Relaxed structures: P42/mnm TaO2(100) on I-42d CuInS2(103)

4 cells of TaO2(100) on 1 of CuInS2(103), with [001] along [010]; the film is strained by +0.4% and −3.7% in the plane and +1.5% along its normal. The learned potential PET-MAD placed the film on the substrate, for up to three pairs of terminations. DFT then relaxed up to 6 Å on each side of the interface, with the rest of the substrate held and the rest of the film rigid, and the same atoms of each slab alone.

The interface (16 Cu, 16 In, 40 O, 32 S and 20 Ta atoms), relaxed in r2SCAN+rVV10:
124
Lattice="5.4971 0 0 -2.7485 9.9401 0 0 0 51.2" pbc="T T F"
S 1.48 9.697 6.85
Cu 2.813 1.105 7.635
S 1.555 6.146 7.624
Cu 0.409 8.055 7.971
In 0.388 4.387 8.652
In 5.398 0.118 8.947
S 1.416 2.138 8.851
S -1.375 8.059 9.353
Cu 2.554 6.288 9.659
S 3.955 4.421 10.191
Cu 2.846 2.458 10.656
S 4.157 0.634 11.076
In -0.02 8.569 11.359
S 1.538 6.65 11.726
In 0 4.74 12.141
S 1.374 2.693 12.436
Cu 0 0.91 12.909
S -1.534 8.935 13.293
Cu 2.748 7.02 13.676
S -1.374 5.238 14.149
In 2.748 3.19 14.444
S 4.282 1.275 14.828
In 0 9.3 15.211
S 1.374 7.253 15.506
Cu 0 5.47 15.979
S 1.215 3.555 16.363
Cu 0 1.64 16.746
S -1.374 9.798 17.219
In 2.748 7.75 17.514
S -1.215 5.835 17.897
In 2.748 3.92 18.281
S 4.123 1.873 18.576
Cu 2.748 0.09 19.049
S 1.215 8.115 19.432
Cu 0 6.2 19.816
S 1.374 4.418 20.289
In 0 2.37 20.584
S 1.534 0.455 20.967
In 2.749 8.48 21.351
S -1.374 6.433 21.646
Cu 2.748 4.65 22.119
S 3.963 2.735 22.502
Cu 2.748 0.82 22.886
S 1.374 8.978 23.359
In 0 6.93 23.654
S 1.534 5.015 24.037
In 0 3.1 24.421
S 1.374 1.053 24.716
Cu 2.748 9.21 25.189
S -1.519 7.309 25.554
Cu 2.748 5.413 25.947
S 4.1 3.61 26.43
In 2.686 1.543 26.762
S 1.604 9.668 27.146
In 0.054 7.77 27.426
S 1.382 5.674 27.779
Cu 0.28 3.717 27.921
S 1.315 1.969 28.794
Cu 5.394 0.16 29.337
S -1.284 8.303 29.378
In 2.978 6.214 29.578
In 3.761 2.161 30.038
S -1.095 4.599 30.787
S 2.005 9.333 31.422
O 1.923 6.043 31.476
O 2.147 1.419 31.695
O 4.781 2.154 32.231
O -0.759 7.184 32.305
Ta 0.659 0.892 32.852
Ta 3.401 5.889 32.868
Ta 0.645 6.011 32.944
Ta 3.467 0.907 33.079
O 2.03 4.707 33.853
O -0.716 9.668 33.871
O -0.696 4.821 33.95
O 2.093 9.883 34.193
O 0.71 2.232 34.369
O 3.419 2.289 34.446
O 3.367 7.195 34.445
O 0.741 7.283 34.433
Ta -0.631 3.417 35.409
Ta 2.01 3.439 35.422
Ta -0.75 8.377 35.438
Ta 2.102 8.375 35.48
O 0.694 4.598 36.478
O 3.425 4.57 36.462
O -2.001 9.522 36.542
O 0.629 9.515 36.505
O 2.055 2.095 36.903
O 4.801 2.113 36.917
O -0.687 7.024 36.878
O 2.051 7.123 37.008
Ta 0.679 0.934 37.935
Ta 3.428 0.934 37.935
Ta 0.679 5.904 37.935
Ta 3.428 5.904 37.935
O -0.697 4.787 39.015
O 2.051 4.787 39.015
O -0.697 9.757 39.015
O 2.051 9.757 39.015
O 0.682 2.258 39.444
O 3.43 2.258 39.444
O 0.682 7.228 39.444
O 3.43 7.228 39.444
Ta -0.693 3.436 40.429
Ta 2.056 3.436 40.429
Ta -0.693 8.406 40.429
Ta 2.056 8.406 40.429
O 0.68 4.597 41.512
O 3.428 4.597 41.512
O -2.069 9.567 41.512
O 0.68 9.567 41.512
O 2.051 2.263 42.102
O 4.8 2.263 42.102
O -0.697 7.233 42.102
O 2.051 7.233 42.102
Ta 0.68 0.969 42.852
Ta 3.428 0.969 42.852
Ta 0.68 5.939 42.852
Ta 3.428 5.939 42.852
O 2.053 0.597 44.168
O 4.801 0.597 44.168
O -0.696 5.567 44.168
O 2.053 5.567 44.168

The strained slab of P42/mnm TaO2(100) alone (40 O and 20 Ta atoms), relaxed in r2SCAN+rVV10:
60
Lattice="5.4971 0 0 -2.7485 9.9401 0 0 0 25.6" pbc="T T F"
O 2.283 0.873 6.456
O 2.294 5.803 6.457
O -0.417 2.083 6.946
O -0.438 7.034 6.937
Ta 3.64 1.079 7.799
Ta 3.651 6.03 7.803
Ta 0.993 1.12 7.866
Ta 1.001 6.088 7.858
O 2.311 4.842 8.848
O -0.399 4.907 8.791
O -0.39 9.817 8.844
O 2.329 9.86 8.758
O 0.983 2.44 9.314
O 3.708 2.406 9.267
O -1.795 7.359 9.276
O 0.99 7.429 9.287
Ta -0.445 3.553 10.317
Ta 2.4 3.559 10.348
Ta -0.455 8.523 10.332
Ta 2.393 8.526 10.322
O 0.97 4.704 11.372
O 3.739 4.744 11.376
O -1.784 9.711 11.376
O 0.973 9.683 11.364
O 2.331 2.233 11.814
O -0.4 2.27 11.829
O -0.387 7.203 11.809
O 2.33 7.235 11.822
Ta 0.969 1.074 12.827
Ta 3.718 1.074 12.827
Ta 0.969 6.045 12.827
Ta 3.718 6.045 12.827
O -0.407 4.927 13.907
O 2.341 4.927 13.907
O -0.407 9.897 13.907
O 2.341 9.897 13.907
O 0.971 2.398 14.336
O 3.72 2.398 14.336
O -1.777 7.368 14.336
O 0.972 7.368 14.336
Ta -0.403 3.576 15.321
Ta 2.346 3.576 15.321
Ta -0.403 8.547 15.321
Ta 2.346 8.547 15.321
O 0.969 4.737 16.404
O 3.718 4.737 16.404
O -1.779 9.707 16.404
O 0.969 9.707 16.404
O -0.408 2.403 16.994
O 2.341 2.403 16.994
O -0.408 7.373 16.994
O 2.341 7.373 16.994
Ta 0.97 1.109 17.744
Ta 3.718 1.109 17.744
Ta 0.97 6.079 17.744
Ta 3.718 6.079 17.744
O 2.342 0.737 19.06
O 5.091 0.737 19.06
O -0.406 5.707 19.06
O 2.342 5.707 19.06

The interface (16 Cu, 16 In, 40 O, 32 S and 20 Ta atoms), relaxed in r2SCAN+rVV10:
124
Lattice="5.4971 0 0 -2.7485 9.9401 0 0 0 51.2" pbc="T T F"
S 1.615 1.602 6.884
S -1.238 7.577 7.698
In -2.329 9.812 7.834
S 4.051 3.594 8.585
In 3.095 5.795 8.813
Cu 2.523 1.773 8.909
S 1.226 9.82 9.387
Cu -0.121 7.92 9.68
S 1.232 6.123 10.34
In -0.005 3.933 10.54
S 1.545 2.067 10.977
In -0.043 0.182 11.35
S -1.378 8.098 11.626
Cu 2.752 6.288 12.077
S 3.963 4.375 12.497
Cu 2.748 2.46 12.881
S 4.123 0.678 13.354
In 0 8.57 13.648
S 1.534 6.655 14.032
In 0 4.74 14.416
S 1.374 2.693 14.71
Cu 0 0.91 15.183
S -1.534 8.935 15.567
Cu 2.748 7.02 15.951
S -1.374 5.238 16.424
In 2.748 3.19 16.718
S 4.282 1.275 17.102
In 0 9.3 17.486
S 1.374 7.253 17.78
Cu 0 5.47 18.253
S 1.215 3.555 18.637
Cu 0 1.64 19.021
S -1.374 9.798 19.493
In 2.748 7.75 19.788
S -1.215 5.835 20.172
In 2.748 3.92 20.555
S 4.123 1.873 20.85
Cu 2.748 0.09 21.323
S 1.215 8.115 21.707
Cu 0 6.2 22.09
S 1.374 4.418 22.563
In 0 2.37 22.858
S 1.534 0.455 23.242
In 2.749 8.48 23.625
S -1.374 6.433 23.92
Cu 2.748 4.65 24.393
S 3.963 2.735 24.777
Cu 2.748 0.82 25.16
S 1.374 8.978 25.633
In -0.005 6.926 25.937
S 1.545 5.019 26.355
In -0.012 3.105 26.696
S 1.409 1.107 26.998
Cu 2.886 9.207 27.369
S -1.554 7.243 27.882
Cu 2.675 5.351 28.345
S 4.171 3.615 28.746
S 1.291 9.498 29.007
In 2.694 1.646 29.101
In 0.187 7.377 29.639
Cu 0.388 3.815 30.194
S 1.675 5.633 30.383
Cu 2.603 9.715 30.687
S 0.95 1.611 30.889
O 3.183 3.018 31.812
O -0.032 7.916 31.763
O 2.812 8.382 32.039
O 0.171 4.016 32.524
Ta 1.616 2.746 32.971
Ta 1.381 7.604 33.152
Ta 4.347 2.861 33.3
Ta -1.256 7.767 33.301
O 0.222 1.573 34.008
O 2.884 1.551 34.03
O 0.009 6.388 34.05
O 2.858 6.456 34.016
O 1.495 9.022 34.485
O 1.558 4.011 34.635
O -1.234 9.146 34.568
O 4.218 4.047 34.77
Ta 0.067 0.296 35.605
Ta 2.946 0.311 35.617
Ta 0.228 5.218 35.653
Ta 2.815 5.234 35.663
O 1.507 1.457 36.614
O 4.269 1.503 36.627
O -1.228 6.414 36.63
O 1.499 6.47 36.638
O 0.111 3.949 37.138
O 0.123 8.91 37.065
O 2.901 8.922 37.069
O 2.894 3.984 37.173
Ta 1.51 2.773 38.122
Ta 4.258 2.773 38.122
Ta -1.239 7.743 38.122
Ta 1.51 7.743 38.122
O 0.133 1.656 39.202
O 2.882 1.656 39.202
O 0.133 6.626 39.202
O 2.882 6.626 39.202
O 1.512 4.098 39.631
O 4.261 4.098 39.631
O -1.237 9.068 39.631
O 1.512 9.068 39.631
Ta 0.138 0.305 40.616
Ta 2.886 0.305 40.616
Ta 0.138 5.276 40.616
Ta 2.886 5.276 40.616
O 1.51 1.466 41.699
O 4.258 1.466 41.699
O -1.239 6.436 41.699
O 1.51 6.436 41.699
O 0.133 4.102 42.289
O 2.881 4.102 42.289
O 0.133 9.072 42.289
O 2.881 9.072 42.289
Ta 1.51 2.808 43.04
Ta 4.259 2.808 43.04
Ta -1.239 7.778 43.04
Ta 1.51 7.778 43.04
O 0.134 2.436 44.355
O 2.883 2.436 44.355
O 0.134 7.406 44.355
O 2.883 7.406 44.355
